Hexagonal AlSnN2H from first principles

This crystal was derived from AlZrN2H (P-6m2; itself a randomly generated crystal) by replacing Zr by Sn.

Method
PBEsol: plane-wave DFT (GPAW), gave the structure
PBE0: hybrid DFT (PySCF), at the PBEsol geometry
PET-OMat-S+D3(BJ): machine-learned potential, relaxed for itself
PBE: all-electron DFT (Elk), at the PBEsol geometry

Computing times, on virtual CPUs of a shared server
Method | k-points | One run
PBEsol (GPAW) | 9×9×4 | 51 s on 2 CPUs
PBE (Elk) | 9×9×4 | not given
PBE0 (PySCF) | 5×5×2 | not given
PET-OMat-S+D3(BJ) | n/a | under 1 s on 1 CPU
One run is the wall time to compute the 5-atom cell from scratch, at fixed geometry with those k-points, plus any analysis of its bands, orbitals and charges, which differs between methods.

The PBE0 k-mesh misses a band edge, which was reached by a step of 0.57 eV along the PBEsol bands.

Structure
The crystal is hexagonal (P-6m2). Its primitive cell in POSCAR format:
AlSnN2H
1.0
3.2086 0 0
-1.6043 2.7787 0
0 0 6.1597
H N Al Sn
1 2 1 1
Direct
0.6667 0.3333 0
0.3333 0.6667 0.2975
0.3333 0.6667 0.7025
0.3333 0.6667 0
0.6667 0.3333 0.5

Al has 3 H at 1.85 and 2 N at 1.83 Å; Sn has 6 N at 2.23 Å.

Properties
Property | Method and value
Band gap (eV) | PBEsol gives 0.23, PBE0 gives 1.76, PBE gives 0.36
Formation energy (eV/atom) | PBEsol gives 0.063, PET-OMat-S+D3(BJ) gives −0.013
Volume per atom (Å³) | PBEsol gives 10.98, PET-OMat-S+D3(BJ) gives 11.00
Highest TO phonon at Γ (cm⁻¹) | PBEsol gives 1179, PET-OMat-S+D3(BJ) gives 1140

Stability
At 0 K, PBEsol finds it unstable against strain. In PBEsol it is unstable against its elements.